Relaxed structures from a DFT study of these cases:
- SrCeO3 (Pnma)
- perovskite SrCeO3; stress-free
- ilmenite-type SrCeO3; stress-free
- 4H hexagonal SrCeO3; stress-free
- defect-pyrochlore SrCeO3; stress-free

They can include metastable forms, forms that only their symmetry keeps from distorting, and reference structures, such as a clean host or a free molecule. Many lattices were held, and may come from another functional. Learned potentials proposed many of the starting structures, and made any amorphous part.

A crystal, started in the perovskite structure (SrCeO3), relaxed in PBEsol with the lattice free:
{"group": "Pnma", "cell": {"a": 6.133, "b": 8.545, "c": 5.973}, "sites": [["Ce", "4a", 0, 0, 0], ["O", "4c", 0.0471, 0.25, 0.8895], ["O", "8d", 0.2023, 0.0602, 0.2977], ["Sr", "4c", 0.0481, 0.75, 0.5146]]}

A crystal, started in the perovskite structure (SrCeO3), relaxed in r2SCAN+rVV10 with the lattice free:
{"group": "Pnma", "cell": {"a": 6.158, "b": 8.57, "c": 5.993}, "sites": [["Ce", "4a", 0, 0, 0], ["O", "4c", 0.0464, 0.25, 0.8901], ["O", "8d", 0.2011, 0.0591, 0.2994], ["Sr", "4c", 0.0486, 0.75, 0.5137]]}

A crystal, started in the perovskite structure (SrCeO3), relaxed in LDA with the lattice free:
{"group": "Pnma", "cell": {"a": 6.085, "b": 8.465, "c": 5.92}, "sites": [["Ce", "4a", 0, 0, 0], ["O", "4c", 0.0489, 0.25, 0.8865], ["O", "8d", 0.202, 0.0619, 0.2983], ["Sr", "4c", 0.0498, 0.75, 0.5154]]}

A crystal, started in the ilmenite structure (SrCeO3), relaxed in PBEsol with the lattice free:
{"group": "R-3", "cell": {"a": 6.046, "c": 15.628}, "sites": [["Ce", "6c", 0, 0, 0.3522], ["O", "18f", 0.0307, 0.7285, 0.2576], ["Sr", "6c", 0, 0, 0.1339]]}

A crystal, started in the ilmenite structure (SrCeO3), loosely relaxed in r2SCAN+rVV10 with the lattice free:
{"group": "R-3", "cell": {"a": 6.067, "c": 15.653}, "sites": [["Ce", "6c", 0, 0, 0.3529], ["O", "18f", 0.0304, 0.6355, 0.9239], ["Sr", "6c", 0, 0, 0.1339]]}

A crystal, started in the ilmenite structure (SrCeO3), loosely relaxed in LDA with the lattice free:
{"group": "R-3", "cell": {"a": 6.008, "c": 15.347}, "sites": [["Ce", "6c", 0, 0, 0.3535], ["O", "18f", 0.0292, 0.7289, 0.2572], ["Sr", "6c", 0, 0, 0.1336]]}

A crystal, started in the hexagonal perovskite structure (SrCeO3), relaxed in PBEsol with the lattice free:
{"group": "P31c", "cell": {"a": 6.125, "c": 10.742}, "sites": [["Ce", "2b", "1/3", "2/3", 0.0848], ["Ce", "2b", "1/3", "2/3", 0.3846], ["O", "6c", 0.0324, 0.6431, 0.5138], ["O", "6c", 0.0861, 0.3906, 0.2348], ["Sr", "2a", 0, 0, 0.1187], ["Sr", "2b", "1/3", "2/3", 0.6997]]}

A crystal, started in the hexagonal perovskite structure (SrCeO3), loosely relaxed in r2SCAN+rVV10 with the lattice free:
{"group": "P31c", "cell": {"a": 6.147, "c": 10.749}, "sites": [["Ce", "2b", "1/3", "2/3", 0.0842], ["Ce", "2b", "1/3", "2/3", 0.3846], ["O", "6c", 0.0309, 0.6424, 0.513], ["O", "6c", 0.0858, 0.3891, 0.2352], ["Sr", "2a", 0, 0, 0.1181], ["Sr", "2b", "1/3", "2/3", 0.7024]]}

A crystal, started in the hexagonal perovskite structure (SrCeO3), loosely relaxed in LDA with the lattice free:
{"group": "P31c", "cell": {"a": 6.073, "c": 10.645}, "sites": [["Ce", "2b", "1/3", "2/3", 0.0833], ["Ce", "2b", "1/3", "2/3", 0.3845], ["O", "6c", 0.0343, 0.6462, 0.5147], ["O", "6c", 0.0853, 0.3907, 0.2343], ["Sr", "2a", 0, 0, 0.1199], ["Sr", "2b", "1/3", "2/3", 0.6991]]}

A crystal, started in the pyrochlore structure (SrCeO3), relaxed in PBEsol with the lattice free:
{"group": "Cm", "cell": {"a": 12.121, "b": 8.584, "c": 8.021, "beta": 129.85}, "sites": [["Ce", "2a", 0.1199, 0.5, 0.3696], ["Ce", "2a", 0.1252, 0.5, 0.8945], ["Ce", "4b", 0.4294, 0.2879, 0.4037], ["O", "2a", 0.0719, 0, 0.5663], ["O", "2a", 0.0744, 0, 0.0684], ["O", "2a", 0.2251, 0.5, 0.7308], ["O", "2a", 0.2838, 0.5, 0.3142], ["O", "2a", 0.4236, 0, 0.3415], ["O", "2a", 0.4815, 0, 0.0045], ["O", "4b", 0.0847, 0.2491, 0.349], ["O", "4b", 0.2682, 0.2858, 0.0468], ["O", "4b", 0.4489, 0.1887, 0.6693], ["Sr", "2a", 0.2082, 0, 0.9592], ["Sr", "2a", 0.2217, 0, 0.4501], ["Sr", "4b", 0.4178, 0.2908, 0.9313]]}

A crystal, started in the pyrochlore structure (SrCeO3), loosely relaxed in r2SCAN+rVV10 with the lattice free:
{"group": "Cm", "cell": {"a": 12.13, "b": 8.627, "c": 8.052, "beta": 129.9}, "sites": [["Ce", "2a", 0.1198, 0.5, 0.3697], ["Ce", "2a", 0.1252, 0.5, 0.895], ["Ce", "4b", 0.4301, 0.2879, 0.4044], ["O", "2a", 0.073, 0, 0.5663], ["O", "2a", 0.0736, 0, 0.0671], ["O", "2a", 0.224, 0.5, 0.731], ["O", "2a", 0.2838, 0.5, 0.3152], ["O", "2a", 0.4227, 0, 0.3423], ["O", "2a", 0.4786, 0, 0.0019], ["O", "4b", 0.0865, 0.2496, 0.3505], ["O", "4b", 0.268, 0.286, 0.0475], ["O", "4b", 0.4491, 0.1904, 0.6692], ["Sr", "2a", 0.2082, 0, 0.9581], ["Sr", "2a", 0.2233, 0, 0.45], ["Sr", "4b", 0.4169, 0.2906, 0.9297]]}

A crystal, started in the pyrochlore structure (SrCeO3), loosely relaxed in LDA with the lattice free:
{"group": "Cm", "cell": {"a": 12.008, "b": 8.504, "c": 7.958, "beta": 130.07}, "sites": [["Ce", "2a", 0.1223, 0.5, 0.3715], ["Ce", "2a", 0.1248, 0.5, 0.895], ["Ce", "4b", 0.429, 0.2865, 0.4034], ["O", "2a", 0.0714, 0, 0.5655], ["O", "2a", 0.0761, 0, 0.0702], ["O", "2a", 0.2265, 0.5, 0.7322], ["O", "2a", 0.2817, 0.5, 0.3066], ["O", "2a", 0.4246, 0, 0.3448], ["O", "2a", 0.4794, 0, 0.0045], ["O", "4b", 0.0851, 0.2486, 0.3485], ["O", "4b", 0.2678, 0.2841, 0.0447], ["O", "4b", 0.4475, 0.1889, 0.6703], ["Sr", "2a", 0.209, 0, 0.9585], ["Sr", "2a", 0.2225, 0, 0.4526], ["Sr", "4b", 0.4181, 0.2907, 0.9321]]}
